Relaxed structures: Cmc21 Si2N2O(010) on Fddd Ag2SO4(001)

2 cells of Si2N2O(010) on 3 of Ag2SO4(001), with [101] along [310]; the film is strained by +4.7% and −2.4% in the plane and −0.1% along its normal. The learned potential PET-MAD placed the film on the substrate, for up to three pairs of terminations. DFT then relaxed up to 6 Å on each side of the interface, with the rest of the substrate held and the rest of the film rigid, and the same atoms of each slab alone.

The interface (36 Ag, 56 N, 100 O, 18 S and 56 Si atoms), relaxed in r2SCAN+rVV10:
266
Lattice="-8.6615 -5.0776 0 8.6615 -5.0776 0 0 0 50.4" pbc="T T F"
O 2.289 -8.506 6.752
O -5.182 -6.733 6.754
O 0.593 -6.733 6.754
O -0.598 -3.429 6.752
O 5.176 -3.429 6.752
O -2.294 -1.655 6.754
S -4.33 -7.616 7.582
S 1.445 -7.616 7.582
S -1.443 -2.538 7.582
Ag -7.146 -5.847 7.676
Ag -1.372 -5.847 7.676
Ag 4.402 -5.847 7.676
Ag -4.394 -4.269 7.682
Ag 1.38 -4.269 7.682
Ag 7.154 -4.269 7.682
O -3.454 -6.748 8.444
O 2.321 -6.748 8.444
O -0.567 -1.671 8.444
O 0.577 -8.482 8.457
O -2.311 -3.404 8.457
O 3.464 -3.404 8.457
O -6.628 -5.943 10.043
O -0.854 -5.943 10.043
O 4.92 -5.943 10.043
O -4.922 -4.21 10.044
O 0.853 -4.21 10.044
O 6.627 -4.21 10.044
Ag 0.043 -8.341 10.827
Ag -2.936 -6.881 10.82
Ag 2.838 -6.881 10.82
Ag -2.844 -3.263 10.827
Ag 2.93 -3.263 10.827
Ag -0.049 -1.803 10.82
S -5.774 -5.077 10.897
S 0 -5.077 10.897
S 5.774 -5.077 10.897
O -4.93 -5.945 11.757
O 0.844 -5.945 11.757
O 6.618 -5.945 11.757
O -6.618 -4.21 11.757
O -0.844 -4.21 11.757
O 4.93 -4.21 11.757
O -0.599 -8.484 13.194
O -2.288 -6.749 13.194
O 3.487 -6.749 13.194
O -3.487 -3.407 13.194
O 2.288 -3.407 13.194
O 0.6 -1.671 13.194
S -1.444 -7.616 14.053
Ag -4.331 -5.776 14.053
Ag 1.444 -5.776 14.053
Ag 7.218 -5.776 14.053
Ag -7.218 -4.38 14.053
Ag -1.444 -4.38 14.053
Ag 4.331 -4.38 14.053
S -4.331 -2.539 14.053
S 1.444 -2.539 14.053
O -2.288 -8.484 14.911
O -0.599 -6.749 14.911
O 5.175 -6.749 14.911
O -5.175 -3.407 14.911
O 0.6 -3.407 14.911
O 2.288 -1.671 14.911
O 0.844 -9.287 16.349
O -3.731 -5.945 16.349
O 2.043 -5.945 16.349
O -2.043 -4.21 16.349
O 3.731 -4.21 16.349
O -0.844 -0.868 16.349
Ag -2.887 -8.314 17.207
Ag 2.887 -8.314 17.207
Ag 0 -6.918 17.207
S -2.887 -5.078 17.207
S 2.887 -5.078 17.207
Ag 0 -3.237 17.207
Ag -2.887 -1.841 17.207
Ag 2.887 -1.841 17.207
S 0 0 17.207
O -0.844 -9.287 18.065
O -2.043 -5.945 18.065
O 3.731 -5.945 18.065
O -3.731 -4.21 18.065
O 2.043 -4.21 18.065
O 0.844 -0.868 18.065
O -0.674 -3.431 19.491
O 5.216 -3.207 19.48
O 2.252 -8.582 19.59
O -5.317 -6.727 19.554
O -2.428 -1.744 19.575
O 0.568 -6.843 19.677
Ag 1.42 -4.506 20.311
Ag 7.052 -4.45 20.339
Ag -1.609 -5.971 20.373
Ag 4.052 -5.875 20.406
Ag -4.373 -4.377 20.402
S -1.544 -2.628 20.383
S 4.24 -2.53 20.381
Ag 1.306 -0.942 20.442
S 1.363 -7.803 20.501
O 3.443 -3.55 21.083
O 0.461 -8.754 21.217
O -2.352 -3.562 21.224
O -3.69 -6.719 21.332
O -0.711 -1.754 21.273
O 2.182 -7.043 21.487
O 0.203 -4.253 22.299
O 5.317 -6.355 22.404
O -5.877 -4.563 22.535
O 5.844 -4.016 22.514
O -0.575 -6.518 22.591
O 2.631 -1.851 23.057
S 5.742 -5.258 23.273
S -0.259 -5.244 23.257
S -5.93 -5.589 23.545
Ag -0.266 -2.258 23.604
Ag -0.123 -8.568 23.736
Ag -3.082 -3.293 23.666
Ag -2.685 -7.161 23.826
Ag 2.75 -7.654 23.91
O 6.963 -5.504 24.045
O -1.381 -4.827 24.098
O 0.958 -5.421 24.2
O 4.588 -5.104 24.311
O -4.705 -5.352 24.451
O -7.127 -5.277 24.479
Ag 2.733 -3.387 25.077
N 0.857 -7.679 25.619
N -3.916 -7.592 25.636
N -4.028 -2.521 25.576
N 0.73 -2.533 25.607
Si 1.152 -6.048 25.786
Si 4.33 -5.968 25.78
O 2.733 -5.665 25.946
Si -4.458 -6.065 26.029
Si 1.251 -0.998 26.02
O -1.564 -8.285 26.562
O -1.637 -3.181 26.579
O -5.935 -5.988 26.674
Si -0.064 -3.383 26.846
Si -3.223 -3.339 26.834
Si 0.017 -8.457 26.86
Si 5.526 -3.367 26.875
N -8.378 -5.096 27.01
N -3.505 -5.057 27.003
N 0.321 -5.102 26.964
N 5.132 -5.074 27.006
N -3.558 -2.533 28.349
N -3.491 -7.612 28.374
N 0.323 -7.625 28.365
N 0.298 -2.558 28.357
Si -3.138 -5.896 28.506
Si -0.017 -5.917 28.479
Si 5.47 -5.913 28.496
Si -0.07 -0.85 28.511
O -1.576 -5.682 28.823
O 7.032 -5.716 28.848
O 2.721 -8.278 29.287
O 2.729 -3.154 29.262
Si 1.155 -8.456 29.624
Si -4.373 -3.371 29.619
Si 1.165 -3.369 29.614
Si 4.293 -3.361 29.618
N 0.832 -5.085 29.742
N -7.865 -5.09 29.755
N -4.004 -5.078 29.758
N 4.628 -5.075 29.753
N -4.03 -7.62 31.104
N 0.816 -7.618 31.102
N -4.03 -2.543 31.104
N 0.816 -2.54 31.102
Si -4.37 -5.906 31.242
Si 1.165 -5.909 31.24
Si 4.291 -5.906 31.242
Si 1.165 -0.831 31.24
O -5.934 -5.697 31.59
O 2.727 -5.697 31.59
O -1.602 -8.236 32.012
O -1.602 -3.158 32.012
Si -0.039 -8.445 32.357
Si -3.166 -3.369 32.359
Si -0.039 -3.368 32.357
Si 5.495 -3.369 32.359
N -8.362 -5.082 32.493
N -3.512 -5.081 32.499
N 0.3 -5.082 32.493
N 5.149 -5.081 32.499
N -3.515 -7.618 33.844
N 0.301 -7.62 33.845
N -3.515 -2.54 33.844
N 0.301 -2.543 33.845
Si -3.166 -5.909 33.982
Si -0.04 -5.906 33.983
Si 5.496 -5.909 33.982
Si -0.04 -0.828 33.983
O -1.603 -5.697 34.331
O 7.058 -5.697 34.331
O 2.729 -8.236 34.753
O 2.729 -3.158 34.753
Si 1.165 -8.446 35.1
Si -4.37 -3.368 35.098
Si 1.165 -3.369 35.1
Si 4.292 -3.368 35.098
N -7.843 -5.081 35.24
N -4.031 -5.082 35.234
N 0.818 -5.081 35.24
N 4.631 -5.082 35.234
N -4.03 -7.62 36.586
N 0.816 -7.618 36.585
N -4.03 -2.543 36.586
N 0.816 -2.54 36.585
Si -4.37 -5.906 36.724
Si 1.165 -5.909 36.723
Si 4.291 -5.906 36.724
Si 1.165 -0.831 36.723
O -5.934 -5.697 37.072
O 2.727 -5.697 37.072
O -1.602 -8.236 37.494
O -1.602 -3.158 37.494
Si -0.039 -8.445 37.84
Si -3.166 -3.369 37.841
Si -0.039 -3.368 37.84
Si 5.495 -3.369 37.841
N -8.362 -5.082 37.975
N -3.512 -5.081 37.981
N 0.3 -5.082 37.975
N 5.149 -5.081 37.981
N -3.537 -7.621 39.324
N 0.333 -7.619 39.322
N -3.537 -2.543 39.324
N 0.333 -2.542 39.322
Si -3.179 -5.906 39.468
Si -0.026 -5.905 39.465
Si 5.482 -5.906 39.468
Si -0.026 -0.828 39.465
O -1.603 -5.726 39.809
O 7.059 -5.726 39.809
O 2.728 -8.164 40.423
O 2.728 -3.086 40.423
Si 1.152 -8.444 40.606
Si -4.357 -3.368 40.607
Si 1.152 -3.366 40.606
Si 4.304 -3.368 40.607
N -7.803 -5.083 40.697
N -4.059 -5.084 40.703
N 0.858 -5.083 40.697
N 4.602 -5.084 40.703
N -3.846 -7.593 42.073
N 0.642 -7.591 42.071
N -3.846 -2.515 42.073
N 0.642 -2.514 42.071
Si -4.327 -5.885 42.264
Si 1.125 -5.884 42.259
Si 4.334 -5.885 42.264
Si 1.125 -0.806 42.259
O -5.933 -5.891 42.539
O 2.728 -5.891 42.539
Si -0.178 -8.628 43.13
Si -3.024 -3.555 43.128
Si -0.178 -3.55 43.13
Si 5.637 -3.555 43.128
N -8.444 -5.075 43.405
N -3.423 -5.078 43.414
N 0.218 -5.075 43.405
N 5.238 -5.078 43.414
O -1.603 -8.024 43.632
O -1.603 -2.946 43.632

The strained slab of Cmc21 Si2N2O(010) alone (56 N, 28 O and 56 Si atoms), relaxed in r2SCAN+rVV10:
140
Lattice="-8.6615 -5.0776 0 8.6615 -5.0776 0 0 0 32" pbc="T T F"
O -5.939 -5.509 6.901
O 2.722 -5.509 6.902
N -4.083 -7.607 7.107
N 0.866 -7.608 7.107
N -4.082 -2.53 7.108
N 0.866 -2.531 7.106
Si -4.509 -6.094 7.403
Si 1.292 -6.095 7.404
Si 4.153 -6.094 7.404
Si 1.292 -1.018 7.403
O -1.609 -8.454 7.997
O -1.609 -3.376 7.997
Si -0.006 -8.425 8.275
Si -3.211 -3.347 8.276
Si -0.006 -3.348 8.275
Si 5.45 -3.347 8.275
N -8.178 -5.057 8.469
N -3.701 -5.056 8.47
N 0.483 -5.057 8.469
N 4.961 -5.056 8.47
N -3.483 -7.626 9.835
N 0.266 -7.626 9.834
N -3.484 -2.548 9.836
N 0.266 -2.549 9.834
Si -3.184 -5.91 9.933
Si -0.033 -5.911 9.933
Si 5.477 -5.91 9.933
Si -0.033 -0.833 9.932
O -1.609 -5.624 10.115
O 7.053 -5.624 10.115
O 2.721 -8.26 10.723
O 2.721 -3.182 10.723
Si 1.146 -8.447 11.072
Si -4.365 -3.369 11.072
Si 1.146 -3.37 11.072
Si 4.297 -3.369 11.072
N -7.871 -5.086 11.214
N -4.007 -5.085 11.216
N 0.791 -5.086 11.214
N 4.655 -5.085 11.216
N -4.035 -7.625 12.563
N 0.811 -7.622 12.562
N -4.035 -2.547 12.563
N 0.811 -2.545 12.562
Si -4.375 -5.91 12.701
Si 1.16 -5.913 12.7
Si 4.286 -5.91 12.701
Si 1.16 -0.835 12.7
O -5.939 -5.701 13.049
O 2.722 -5.701 13.049
O -1.607 -8.24 13.471
O -1.607 -3.163 13.471
Si -0.044 -8.45 13.816
Si -3.171 -3.373 13.818
Si -0.044 -3.372 13.816
Si 5.49 -3.373 13.818
N -8.367 -5.086 13.952
N -3.517 -5.086 13.958
N 0.295 -5.086 13.952
N 5.144 -5.086 13.958
N -3.52 -7.622 15.303
N 0.296 -7.625 15.304
N -3.52 -2.545 15.303
N 0.296 -2.547 15.304
Si -3.171 -5.913 15.441
Si -0.045 -5.91 15.443
Si 5.49 -5.913 15.441
Si -0.045 -0.833 15.443
O -1.609 -5.701 15.79
O 7.053 -5.701 15.79
O 2.724 -8.24 16.212
O 2.724 -3.163 16.212
Si 1.16 -8.451 16.559
Si -4.375 -3.372 16.558
Si 1.16 -3.373 16.559
Si 4.287 -3.372 16.558
N -7.848 -5.086 16.699
N -4.036 -5.086 16.694
N 0.813 -5.086 16.699
N 4.626 -5.086 16.694
N -4.035 -7.625 18.046
N 0.811 -7.622 18.044
N -4.035 -2.547 18.046
N 0.811 -2.545 18.044
Si -4.375 -5.91 18.184
Si 1.16 -5.913 18.183
Si 4.286 -5.91 18.184
Si 1.16 -0.835 18.183
O -5.939 -5.701 18.532
O 2.722 -5.701 18.532
O -1.607 -8.24 18.954
O -1.607 -3.163 18.954
Si -0.044 -8.45 19.299
Si -3.171 -3.373 19.301
Si -0.044 -3.372 19.299
Si 5.49 -3.373 19.301
N -8.367 -5.086 19.435
N -3.517 -5.086 19.441
N 0.295 -5.086 19.435
N 5.144 -5.086 19.441
N -3.542 -7.625 20.783
N 0.328 -7.624 20.781
N -3.542 -2.548 20.783
N 0.328 -2.546 20.781
Si -3.184 -5.911 20.927
Si -0.031 -5.91 20.924
Si 5.477 -5.911 20.927
Si -0.031 -0.832 20.924
O -1.608 -5.73 21.269
O 7.053 -5.73 21.269
O 2.723 -8.168 21.883
O 2.723 -3.09 21.883
Si 1.147 -8.449 22.065
Si -4.362 -3.372 22.067
Si 1.147 -3.371 22.065
Si 4.299 -3.372 22.067
N -7.808 -5.088 22.157
N -4.064 -5.089 22.163
N 0.853 -5.088 22.157
N 4.597 -5.089 22.163
N -3.851 -7.598 23.532
N 0.637 -7.596 23.531
N -3.851 -2.52 23.532
N 0.637 -2.518 23.531
Si -4.333 -5.89 23.724
Si 1.119 -5.888 23.718
Si 4.329 -5.89 23.724
Si 1.119 -0.811 23.718
O -5.938 -5.895 23.998
O 2.723 -5.895 23.998
Si -0.184 -8.633 24.589
Si -3.03 -3.559 24.588
Si -0.184 -3.555 24.589
Si 5.632 -3.559 24.588
N -8.449 -5.08 24.864
N -3.428 -5.083 24.873
N 0.213 -5.08 24.864
N 5.233 -5.083 24.873
O -1.608 -8.028 25.092
O -1.608 -2.95 25.092

The interface (36 Ag, 56 N, 100 O, 18 S and 56 Si atoms), relaxed in r2SCAN+rVV10:
266
Lattice="-8.6615 -5.0776 0 8.6615 -5.0776 0 0 0 51.2" pbc="T T F"
O 2.289 -8.506 6.779
O -5.182 -6.733 6.781
O 0.593 -6.733 6.781
O -0.598 -3.429 6.779
O 5.176 -3.429 6.779
O -2.294 -1.655 6.781
S -4.33 -7.616 7.609
S 1.445 -7.616 7.609
S -1.443 -2.538 7.609
Ag -7.146 -5.847 7.703
Ag -1.372 -5.847 7.703
Ag 4.402 -5.847 7.703
Ag -4.394 -4.269 7.709
Ag 1.38 -4.269 7.709
Ag 7.154 -4.269 7.709
O 0.577 -8.482 8.484
O -3.454 -6.748 8.471
O 2.321 -6.748 8.471
O -2.311 -3.404 8.484
O 3.464 -3.404 8.484
O -0.567 -1.671 8.471
O -6.628 -5.943 10.07
O -0.854 -5.943 10.07
O 4.92 -5.943 10.07
O -4.922 -4.21 10.071
O 0.853 -4.21 10.071
O 6.627 -4.21 10.071
Ag -2.936 -6.881 10.847
Ag 2.838 -6.881 10.847
Ag -0.049 -1.803 10.847
Ag 0.043 -8.341 10.855
S -5.774 -5.077 10.924
S 0 -5.077 10.924
S 5.774 -5.077 10.924
Ag -2.844 -3.263 10.855
Ag 2.93 -3.263 10.855
O -4.93 -5.945 11.784
O 0.844 -5.945 11.784
O 6.618 -5.945 11.784
O -6.618 -4.21 11.784
O -0.844 -4.21 11.784
O 4.93 -4.21 11.784
O -0.599 -8.484 13.222
O -2.288 -6.749 13.222
O 3.487 -6.749 13.222
O -3.487 -3.407 13.222
O 2.288 -3.407 13.222
O 0.6 -1.671 13.222
S -1.444 -7.616 14.08
Ag -4.331 -5.776 14.08
Ag 1.444 -5.776 14.08
Ag 7.218 -5.776 14.08
Ag -7.218 -4.38 14.08
Ag -1.444 -4.38 14.08
Ag 4.331 -4.38 14.08
S -4.331 -2.539 14.08
S 1.444 -2.539 14.08
O -2.288 -8.484 14.938
O -0.599 -6.749 14.938
O 5.175 -6.749 14.938
O -5.175 -3.407 14.938
O 0.6 -3.407 14.938
O 2.288 -1.671 14.938
O 0.844 -9.287 16.376
O -3.731 -5.945 16.376
O 2.043 -5.945 16.376
O -2.043 -4.21 16.376
O 3.731 -4.21 16.376
O -0.844 -0.868 16.376
Ag -2.887 -8.314 17.234
Ag 2.887 -8.314 17.234
Ag 0 -6.918 17.234
S -2.887 -5.078 17.234
S 2.887 -5.078 17.234
Ag 0 -3.237 17.234
Ag -2.887 -1.841 17.234
Ag 2.887 -1.841 17.234
S 0 0 17.234
O -0.844 -9.287 18.093
O -2.043 -5.945 18.093
O 3.731 -5.945 18.093
O -3.731 -4.21 18.093
O 2.043 -4.21 18.093
O 0.844 -0.868 18.093
O -5.031 -6.854 19.408
O 0.85 -6.454 19.545
O 5.504 -3.344 19.598
O 2.5 -8.22 19.691
O -2.467 -2.023 19.687
O -0.597 -3.555 19.791
Ag -7.029 -5.436 20.113
S -4.084 -7.5 20.352
Ag 4.612 -5.537 20.387
Ag 1.726 -3.917 20.448
Ag -1.049 -9.193 20.483
S 1.675 -7.262 20.489
Ag -1.174 -5.89 20.513
Ag -4.079 -4.196 20.457
S -1.408 -2.577 20.579
O -3.285 -6.439 21.009
O -0.552 -1.493 21.093
O 2.553 -6.342 21.273
O 3.828 -3.236 21.334
O 0.792 -7.996 21.422
O -2.072 -3.313 21.716
O -6.558 -5.981 22.202
O -5.447 -3.851 22.617
O 5.778 -5.59 22.713
O 0.944 -3.678 22.737
O -0.711 -9.549 22.966
S -5.663 -5.227 23.076
O -2.759 -8.299 23.248
O -0.067 -5.803 23.288
Ag 3.748 -6.797 23.372
O -4.429 -5.9 23.373
S 6.536 -4.519 23.373
Ag 0.109 -1.576 23.563
S 0.567 -4.569 23.825
Ag -2.418 -2.948 24
Ag 1.094 -7.92 24.141
Ag 3.744 -2.976 24.337
O -6.584 -5.095 24.395
O 1.921 -4.997 24.454
Ag -1.423 -6.745 24.708
O 6.651 -4.878 24.872
O -0.237 -3.936 24.856
O 4.136 -5.272 25.451
O -4.511 -4.966 25.73
Si -6.04 -5.599 25.942
Si 2.574 -5.613 25.92
N 2.186 -7.229 25.974
Si 5.651 -5.639 25.998
N -2.679 -2.192 26.025
N 2.451 -2.157 26.036
N -2.893 -7.27 26.131
Si -3.229 -5.678 26.315
N -6.615 -4.701 27.275
N 2.203 -4.714 27.318
Si 2.504 -8.085 27.414
N 5.999 -4.77 27.424
N -2.545 -4.709 27.461
Si -3 -2.999 27.482
Si 2.592 -2.996 27.488
Si -3.002 -8.149 27.597
O -4.583 -2.958 27.841
O 4.12 -2.947 28.081
O -0.161 -5.352 28.297
O -0.245 -0.295 28.321
Si -7.335 -5.565 28.611
Si 1.407 -5.56 28.618
Si -1.691 -5.586 28.7
Si 6.866 -5.59 28.671
N 1.69 -2.189 28.744
N -2.069 -7.292 28.79
N 1.721 -7.27 28.75
N -2.168 -2.206 28.786
N -6.929 -4.741 30.09
N 1.738 -4.73 30.103
N 6.546 -4.74 30.14
Si 1.386 -8.105 30.237
N -2.083 -4.752 30.151
Si 1.37 -3.018 30.237
Si -1.746 -8.117 30.285
Si -1.772 -3.03 30.261
O -0.18 -7.919 30.615
O -0.202 -2.82 30.577
O -4.533 -5.361 31.03
O 4.126 -5.372 31.037
Si -6.1 -5.571 31.381
Si -2.972 -5.57 31.379
Si 2.562 -5.571 31.381
Si 5.689 -5.57 31.379
N -2.634 -7.284 31.515
N 2.216 -7.284 31.52
N -2.634 -2.207 31.515
N 2.216 -2.206 31.52
N -6.448 -4.742 32.865
N -2.633 -4.745 32.867
N 2.213 -4.742 32.865
N 6.029 -4.745 32.867
Si -2.973 -8.108 33.005
Si 2.562 -8.111 33.004
Si -2.973 -3.03 33.005
Si 2.562 -3.033 33.004
O -4.537 -2.821 33.353
O 4.124 -2.821 33.353
O -0.205 -5.36 33.775
O -0.205 -0.283 33.775
Si -7.303 -5.57 34.12
Si -1.769 -5.571 34.122
Si 1.358 -5.57 34.12
Si 6.893 -5.571 34.122
N -2.115 -7.284 34.262
N 1.697 -7.284 34.256
N -2.115 -2.206 34.262
N 1.697 -2.206 34.256
N -6.963 -4.745 35.608
N -2.118 -4.742 35.607
N 1.698 -4.745 35.608
N 6.544 -4.742 35.607
Si -1.769 -8.111 35.745
Si 1.358 -8.108 35.746
Si -1.769 -3.033 35.745
Si 1.358 -3.03 35.746
O -0.206 -7.899 36.094
O -0.206 -2.821 36.094
O -4.535 -5.36 36.516
O 4.126 -5.36 36.516
Si -6.1 -5.571 36.863
Si -2.972 -5.57 36.861
Si 2.562 -5.571 36.863
Si 5.689 -5.57 36.861
N -2.634 -7.284 36.997
N 2.216 -7.284 37.003
N -2.634 -2.207 36.997
N 2.216 -2.206 37.003
N -6.448 -4.742 38.348
N -2.633 -4.745 38.349
N 2.213 -4.742 38.348
N 6.029 -4.745 38.349
Si -2.973 -8.108 38.488
Si 2.562 -8.111 38.486
Si -2.973 -3.03 38.488
Si 2.562 -3.033 38.486
O -4.537 -2.821 38.835
O 4.124 -2.821 38.835
O -0.207 -5.384 39.247
O -0.207 -0.306 39.247
Si -7.304 -5.572 39.603
Si -1.772 -5.57 39.603
Si 1.358 -5.572 39.603
Si 6.89 -5.57 39.603
N -2.121 -7.28 39.745
N 1.711 -7.281 39.745
N -2.121 -2.202 39.745
N 1.711 -2.204 39.745
N -6.976 -4.739 41.084
N -2.101 -4.737 41.084
N 1.685 -4.739 41.084
N 6.561 -4.737 41.084
Si -1.751 -8.115 41.213
Si 1.34 -8.116 41.213
Si -1.751 -3.038 41.213
Si 1.34 -3.038 41.213
O -0.206 -7.861 41.56
O -0.206 -2.783 41.56
O -4.538 -5.549 41.786
O 4.123 -5.549 41.786
Si -6.073 -5.537 42.346
Si -3.003 -5.536 42.346
Si 2.589 -5.537 42.346
Si 5.658 -5.536 42.346
N 2.181 -7.252 42.492
N -2.589 -7.25 42.494
N -2.589 -2.172 42.494
N 2.181 -2.175 42.492
Si -3.206 -8.237 43.689
Si 2.798 -8.243 43.685
Si -3.206 -3.159 43.689
Si 2.798 -3.166 43.685
N -6.237 -4.716 43.791
N -2.846 -4.713 43.791
N 2.424 -4.716 43.791
N 5.815 -4.713 43.791
O 4.124 -7.593 44.396
O 4.124 -2.515 44.396

The strained slab of Cmc21 Si2N2O(010) alone (56 N, 28 O and 56 Si atoms), relaxed in r2SCAN+rVV10:
140
Lattice="-8.6615 -5.0776 0 8.6615 -5.0776 0 0 0 32" pbc="T T F"
O -4.542 -5.084 6.533
O 4.119 -5.084 6.533
N -2.825 -7.266 7.122
N 2.403 -7.266 7.125
N -2.825 -2.189 7.123
N 2.403 -2.189 7.125
Si -5.876 -5.719 7.24
Si -3.207 -5.718 7.239
Si 2.786 -5.719 7.241
Si 5.455 -5.718 7.239
N -6.49 -4.722 8.432
N -2.591 -4.722 8.43
N 2.172 -4.722 8.432
N 6.07 -4.722 8.43
Si -3.004 -8.081 8.569
Si 2.583 -8.081 8.572
Si -3.004 -3.004 8.57
Si 2.583 -3.003 8.572
O -4.541 -3.016 9.122
O 4.121 -3.016 9.122
O -0.21 -5.332 9.362
O -0.21 -0.255 9.362
Si -7.325 -5.583 9.716
Si -1.757 -5.583 9.714
Si 1.337 -5.583 9.716
Si 6.904 -5.583 9.714
N -2.106 -7.284 9.841
N 1.686 -7.283 9.844
N -2.106 -2.206 9.841
N 1.686 -2.206 9.844
N -6.953 -4.749 11.185
N -2.13 -4.749 11.183
N 1.709 -4.749 11.185
N 6.532 -4.749 11.183
Si -1.777 -8.114 11.325
Si 1.355 -8.115 11.328
Si -1.777 -3.037 11.325
Si 1.355 -3.037 11.328
O -0.211 -7.928 11.685
O -0.212 -2.85 11.685
O -4.541 -5.374 12.102
O 4.12 -5.374 12.102
Si -6.104 -5.579 12.447
Si -2.977 -5.578 12.446
Si 2.557 -5.579 12.447
Si 5.684 -5.578 12.446
N -2.638 -7.292 12.581
N 2.211 -7.292 12.587
N -2.638 -2.215 12.581
N 2.211 -2.214 12.587
N -6.453 -4.75 13.932
N -2.638 -4.753 13.933
N 2.208 -4.75 13.932
N 6.024 -4.753 13.933
Si -2.978 -8.116 14.072
Si 2.557 -8.119 14.07
Si -2.978 -3.038 14.072
Si 2.557 -3.041 14.07
O -4.542 -2.829 14.419
O 4.12 -2.829 14.419
O -0.209 -5.369 14.841
O -0.209 -0.291 14.841
Si -7.308 -5.578 15.187
Si -1.774 -5.579 15.189
Si 1.354 -5.578 15.187
Si 6.888 -5.579 15.189
N -2.12 -7.292 15.328
N 1.692 -7.292 15.323
N -2.12 -2.214 15.328
N 1.692 -2.215 15.323
N -6.968 -4.753 16.675
N -2.122 -4.75 16.674
N 1.693 -4.753 16.675
N 6.539 -4.75 16.674
Si -1.773 -8.119 16.812
Si 1.353 -8.116 16.813
Si -1.773 -3.041 16.812
Si 1.353 -3.038 16.813
O -0.211 -7.907 17.161
O -0.211 -2.829 17.161
O -4.54 -5.369 17.583
O 4.121 -5.369 17.583
Si -6.104 -5.579 17.93
Si -2.977 -5.578 17.928
Si 2.557 -5.579 17.93
Si 5.684 -5.578 17.928
N -2.638 -7.292 18.064
N 2.211 -7.292 18.07
N -2.638 -2.215 18.064
N 2.211 -2.214 18.07
N -6.453 -4.75 19.415
N -2.638 -4.753 19.416
N 2.208 -4.75 19.415
N 6.024 -4.753 19.416
Si -2.978 -8.116 19.554
Si 2.557 -8.119 19.553
Si -2.978 -3.038 19.554
Si 2.557 -3.041 19.553
O -4.542 -2.829 19.902
O 4.12 -2.829 19.902
O -0.212 -5.392 20.314
O -0.212 -0.315 20.314
Si -7.308 -5.58 20.67
Si -1.777 -5.578 20.67
Si 1.353 -5.58 20.67
Si 6.885 -5.578 20.67
N -2.126 -7.288 20.812
N 1.706 -7.289 20.811
N -2.126 -2.21 20.812
N 1.706 -2.212 20.811
N -6.981 -4.747 22.151
N -2.105 -4.745 22.151
N 1.68 -4.747 22.151
N 6.556 -4.745 22.151
Si -1.756 -8.123 22.28
Si 1.336 -8.124 22.28
Si -1.756 -3.046 22.28
Si 1.336 -3.047 22.28
O -0.21 -7.869 22.626
O -0.21 -2.791 22.626
O -4.543 -5.557 22.853
O 4.118 -5.557 22.853
Si -6.077 -5.545 23.413
Si -3.008 -5.544 23.413
Si 2.584 -5.545 23.413
Si 5.653 -5.544 23.413
N -2.593 -7.258 23.561
N 2.177 -7.261 23.558
N -2.593 -2.18 23.561
N 2.176 -2.183 23.558
Si 2.793 -8.252 24.751
Si -3.211 -8.245 24.756
Si -3.211 -3.167 24.756
Si 2.793 -3.174 24.751
N -6.242 -4.724 24.857
N -2.851 -4.721 24.858
N 2.42 -4.724 24.857
N 5.81 -4.721 24.858
O 4.12 -7.601 25.463
O 4.12 -2.524 25.463
